Relaxed structures from a DFT study of the reaction AsH3(g) → AsH2* + H* (dissociative adsorption; AsH2 goes to the Ga atom and H to the P atom) at the two atoms of one dimer (bare Ga and bare P) on clean GaP(001)-2×4 with mixed dimers

They can include metastable forms and reference structures, such as a clean host or a free molecule. Learned potentials proposed many of the starting structures, and made any amorphous part.

A slab (AsGa50H27P50), relaxed in r2SCAN+rVV10 with the first 56 atoms held:
128
Lattice="15.3776 0 0 0 15.3776 0 0 0 25" pbc="T T F"
H 0.835 0 6
H 3.01 0 6
H 6.854 0 6
H 8.524 0 6
H 10.698 0 6
H 14.543 0 6
H 3.01 3.844 6
H 4.679 3.844 6
H 6.854 3.844 6
H 10.698 3.844 6
H 12.368 3.844 6
H 14.543 3.844 6
H 0.835 7.689 6
H 3.01 7.689 6
H 6.854 7.689 6
H 8.524 7.689 6
H 10.698 7.689 6
H 14.543 7.689 6
H 3.01 11.533 6
H 4.679 11.533 6
H 6.854 11.533 6
H 10.698 11.533 6
H 12.368 11.533 6
H 14.543 11.533 6
P 1.922 0 6.929
P 5.767 0 6.929
P 9.611 0 6.929
P 13.455 0 6.929
P 1.922 3.844 6.929
P 5.767 3.844 6.929
P 9.611 3.844 6.929
P 13.455 3.844 6.929
P 1.922 7.689 6.929
P 5.767 7.689 6.929
P 9.611 7.689 6.929
P 13.455 7.689 6.929
P 1.922 11.533 6.929
P 5.767 11.533 6.929
P 9.611 11.533 6.929
P 13.455 11.533 6.929
Ga 1.922 1.922 8.288
Ga 5.767 1.922 8.288
Ga 9.611 1.922 8.288
Ga 13.455 1.922 8.288
Ga 1.922 5.767 8.288
Ga 5.767 5.767 8.288
Ga 9.611 5.767 8.288
Ga 13.455 5.767 8.288
Ga 1.922 9.611 8.288
Ga 5.767 9.611 8.288
Ga 9.611 9.611 8.288
Ga 13.455 9.611 8.288
Ga 1.922 13.455 8.288
Ga 5.767 13.455 8.288
Ga 9.611 13.455 8.288
Ga 13.455 13.455 8.288
P 3.849 1.91 9.617
P 11.561 1.909 9.617
P 7.705 1.973 9.623
P 7.704 5.724 9.599
P 3.85 5.774 9.625
P 11.561 5.778 9.626
P 3.848 9.602 9.615
P 11.562 9.599 9.615
P 7.705 9.665 9.626
P 7.705 13.409 9.602
P 3.852 13.458 9.629
P 11.56 13.462 9.629
P 0.021 1.957 9.73
P 0.021 5.737 9.74
P 0.021 9.643 9.731
P 0.021 13.425 9.741
Ga 3.906 0.003 10.949
Ga 3.898 7.697 10.948
Ga 7.734 7.68 10.887
Ga 7.735 15.369 10.884
Ga 11.655 0.006 10.955
Ga 3.909 3.834 10.987
Ga 11.531 3.835 10.982
Ga 7.765 3.867 11.018
Ga 11.661 7.698 10.954
Ga 3.915 11.517 10.996
Ga 11.526 11.519 10.989
Ga 7.765 11.556 11.03
Ga 0.041 0.009 11.12
Ga 0.042 7.695 11.127
Ga 0.081 3.842 11.197
Ga 0.081 11.527 11.196
P 5.828 7.646 12.215
P 9.683 7.65 12.176
P 5.837 15.333 12.226
P 9.676 15.337 12.186
P 5.856 3.875 12.358
P 9.63 3.877 12.393
P 5.858 11.555 12.378
P 9.628 11.558 12.412
P 2.059 0.038 12.507
P 13.394 3.822 12.525
P 2.059 7.719 12.509
P 13.396 11.5 12.526
P 13.455 0.036 12.554
P 2.089 3.823 12.576
P 13.454 7.719 12.556
P 2.087 11.501 12.578
Ga 3.139 5.799 13.411
Ga 12.361 5.788 13.412
Ga 3.111 13.486 13.398
Ga 12.387 13.474 13.398
Ga 3.251 1.901 13.529
Ga 12.248 1.911 13.53
Ga 3.26 9.575 13.54
Ga 12.238 9.587 13.54
Ga 9.566 1.841 13.603
Ga 5.93 1.856 13.608
Ga 5.951 9.525 13.618
Ga 9.545 9.511 13.613
Ga 5.669 5.826 13.773
Ga 9.83 5.848 13.765
Ga 5.619 13.503 13.799
Ga 9.877 13.527 13.791
Ga 7.745 14.474 14.722
Ga 7.748 6.724 14.862
P 7.75 1.448 15.107
P 7.75 9.105 15.132
H 7.795 4.171 17.138
As 7.787 5.673 17.245
H 8.94 5.802 18.209
H 6.685 5.787 18.269

A slab (AsGa50H27P50), relaxed in r2SCAN+rVV10 with the first 56 atoms held:
128
Lattice="15.3776 0 0 0 15.3776 0 0 0 25" pbc="T T F"
H 0.835 0 6
H 3.01 0 6
H 6.854 0 6
H 8.524 0 6
H 10.698 0 6
H 14.543 0 6
H 3.01 3.844 6
H 4.679 3.844 6
H 6.854 3.844 6
H 10.698 3.844 6
H 12.368 3.844 6
H 14.543 3.844 6
H 0.835 7.689 6
H 3.01 7.689 6
H 6.854 7.689 6
H 8.524 7.689 6
H 10.698 7.689 6
H 14.543 7.689 6
H 3.01 11.533 6
H 4.679 11.533 6
H 6.854 11.533 6
H 10.698 11.533 6
H 12.368 11.533 6
H 14.543 11.533 6
P 1.922 0 6.929
P 5.767 0 6.929
P 9.611 0 6.929
P 13.455 0 6.929
P 1.922 3.844 6.929
P 5.767 3.844 6.929
P 9.611 3.844 6.929
P 13.455 3.844 6.929
P 1.922 7.689 6.929
P 5.767 7.689 6.929
P 9.611 7.689 6.929
P 13.455 7.689 6.929
P 1.922 11.533 6.929
P 5.767 11.533 6.929
P 9.611 11.533 6.929
P 13.455 11.533 6.929
Ga 1.922 1.922 8.288
Ga 5.767 1.922 8.288
Ga 9.611 1.922 8.288
Ga 13.455 1.922 8.288
Ga 1.922 5.767 8.288
Ga 5.767 5.767 8.288
Ga 9.611 5.767 8.288
Ga 13.455 5.767 8.288
Ga 1.922 9.611 8.288
Ga 5.767 9.611 8.288
Ga 9.611 9.611 8.288
Ga 13.455 9.611 8.288
Ga 1.922 13.455 8.288
Ga 5.767 13.455 8.288
Ga 9.611 13.455 8.288
Ga 13.455 13.455 8.288
P 3.85 1.912 9.618
P 11.561 1.907 9.616
P 7.705 1.979 9.626
P 7.705 5.727 9.602
P 3.851 5.775 9.631
P 11.56 5.769 9.62
P 3.849 9.6 9.619
P 11.561 9.596 9.616
P 7.706 9.667 9.626
P 7.705 13.411 9.601
P 3.85 13.458 9.63
P 11.56 13.464 9.621
P 0.022 1.957 9.729
P 0.021 5.737 9.74
P 0.022 9.645 9.731
P 0.021 13.425 9.74
Ga 3.905 0.004 10.949
Ga 7.742 7.684 10.888
Ga 11.65 7.686 10.944
Ga 7.735 15.371 10.882
Ga 11.656 0.002 10.951
Ga 3.915 3.833 10.994
Ga 11.53 3.83 10.981
Ga 7.767 3.872 11.026
Ga 3.904 7.697 10.956
Ga 3.913 11.517 10.997
Ga 11.524 11.523 10.978
Ga 7.773 11.558 11.029
Ga 0.043 0.009 11.12
Ga 0.045 7.697 11.123
Ga 0.085 3.841 11.194
Ga 0.082 11.53 11.197
P 5.839 7.649 12.228
P 9.685 7.648 12.184
P 5.836 15.335 12.224
P 9.678 15.335 12.183
P 5.86 3.879 12.371
P 9.634 3.874 12.401
P 5.861 11.566 12.372
P 9.639 11.558 12.402
P 2.058 0.04 12.507
P 13.4 3.811 12.519
P 2.059 7.732 12.518
P 13.441 7.717 12.528
P 13.384 11.509 12.505
P 13.456 0.036 12.55
P 2.09 3.819 12.578
P 2.085 11.501 12.585
Ga 3.122 5.802 13.401
Ga 12.391 5.782 13.393
Ga 3.113 13.489 13.396
Ga 12.387 13.477 13.397
Ga 3.257 1.897 13.54
Ga 12.245 1.905 13.536
Ga 9.56 1.835 13.605
Ga 5.941 1.854 13.611
Ga 6.003 9.545 13.608
Ga 9.665 9.521 13.62
Ga 3.285 9.585 13.562
Ga 12.33 9.596 13.639
Ga 5.635 5.823 13.804
Ga 9.885 5.835 13.784
Ga 5.622 13.508 13.801
Ga 9.875 13.52 13.782
Ga 7.77 6.794 14.719
Ga 7.751 14.475 14.716
H 0.279 9.637 14.836
P 7.753 1.438 15.109
P 7.807 9.131 15.105
As 14.285 9.624 15.462
H 14.537 8.493 16.429
H 14.522 10.748 16.441

A slab (AsGa50H27P50), relaxed in r2SCAN+rVV10 with the first 56 atoms held:
128
Lattice="15.3776 0 0 0 15.3776 0 0 0 25" pbc="T T F"
H 0.835 0 6
H 3.01 0 6
H 6.854 0 6
H 8.524 0 6
H 10.698 0 6
H 14.543 0 6
H 3.01 3.844 6
H 4.679 3.844 6
H 6.854 3.844 6
H 10.698 3.844 6
H 12.368 3.844 6
H 14.543 3.844 6
H 0.835 7.689 6
H 3.01 7.689 6
H 6.854 7.689 6
H 8.524 7.689 6
H 10.698 7.689 6
H 14.543 7.689 6
H 3.01 11.533 6
H 4.679 11.533 6
H 6.854 11.533 6
H 10.698 11.533 6
H 12.368 11.533 6
H 14.543 11.533 6
P 1.922 0 6.929
P 5.767 0 6.929
P 9.611 0 6.929
P 13.455 0 6.929
P 1.922 3.844 6.929
P 5.767 3.844 6.929
P 9.611 3.844 6.929
P 13.455 3.844 6.929
P 1.922 7.689 6.929
P 5.767 7.689 6.929
P 9.611 7.689 6.929
P 13.455 7.689 6.929
P 1.922 11.533 6.929
P 5.767 11.533 6.929
P 9.611 11.533 6.929
P 13.455 11.533 6.929
Ga 1.922 1.922 8.288
Ga 5.767 1.922 8.288
Ga 9.611 1.922 8.288
Ga 13.455 1.922 8.288
Ga 1.922 5.767 8.288
Ga 5.767 5.767 8.288
Ga 9.611 5.767 8.288
Ga 13.455 5.767 8.288
Ga 1.922 9.611 8.288
Ga 5.767 9.611 8.288
Ga 9.611 9.611 8.288
Ga 13.455 9.611 8.288
Ga 1.922 13.455 8.288
Ga 5.767 13.455 8.288
Ga 9.611 13.455 8.288
Ga 13.455 13.455 8.288
P 3.849 1.91 9.618
P 11.561 1.908 9.617
P 7.705 1.977 9.624
P 7.704 5.724 9.6
P 3.85 5.772 9.627
P 11.561 5.775 9.627
P 3.849 9.599 9.617
P 11.562 9.598 9.615
P 7.705 9.667 9.625
P 7.705 13.413 9.601
P 3.851 13.458 9.628
P 11.561 13.463 9.628
P 0.02 1.957 9.731
P 0.021 5.736 9.74
P 0.021 9.644 9.731
P 0.021 13.425 9.74
Ga 3.904 0.002 10.949
Ga 7.734 7.682 10.882
Ga 7.734 15.371 10.883
Ga 11.656 0.005 10.955
Ga 3.912 3.831 10.991
Ga 11.529 3.832 10.984
Ga 7.764 3.87 11.024
Ga 3.902 7.694 10.95
Ga 11.66 7.696 10.952
Ga 3.912 11.517 10.993
Ga 11.528 11.519 10.986
Ga 7.765 11.559 11.027
Ga 0.042 0.009 11.121
Ga 0.042 7.696 11.123
Ga 0.08 3.841 11.196
Ga 0.082 11.529 11.195
P 5.834 7.645 12.221
P 9.681 7.651 12.175
P 5.835 15.332 12.224
P 9.676 15.337 12.185
P 5.856 3.875 12.367
P 9.63 3.877 12.4
P 5.857 11.56 12.371
P 9.63 11.563 12.405
P 2.058 0.036 12.507
P 13.395 3.818 12.526
P 2.059 7.725 12.508
P 13.397 11.501 12.525
P 13.455 0.037 12.555
P 2.087 3.817 12.576
P 13.455 7.723 12.555
P 2.087 11.502 12.576
Ga 3.118 5.799 13.403
Ga 12.374 5.788 13.404
Ga 3.111 13.485 13.398
Ga 12.387 13.474 13.396
Ga 3.252 1.896 13.538
Ga 12.245 1.908 13.538
Ga 3.259 9.581 13.545
Ga 12.242 9.591 13.539
Ga 9.563 1.838 13.608
Ga 5.932 1.852 13.611
Ga 5.948 9.535 13.614
Ga 9.558 9.519 13.608
Ga 5.631 5.819 13.791
Ga 9.858 5.847 13.774
Ga 5.619 13.502 13.797
Ga 9.878 13.525 13.788
Ga 7.746 14.469 14.716
Ga 7.74 6.766 14.759
P 7.749 1.433 15.106
P 7.754 9.125 15.121
H 7.952 4.254 16.496
H 8.013 6.405 16.986
As 8.567 5.105 17.589
H 7.333 4.954 18.465
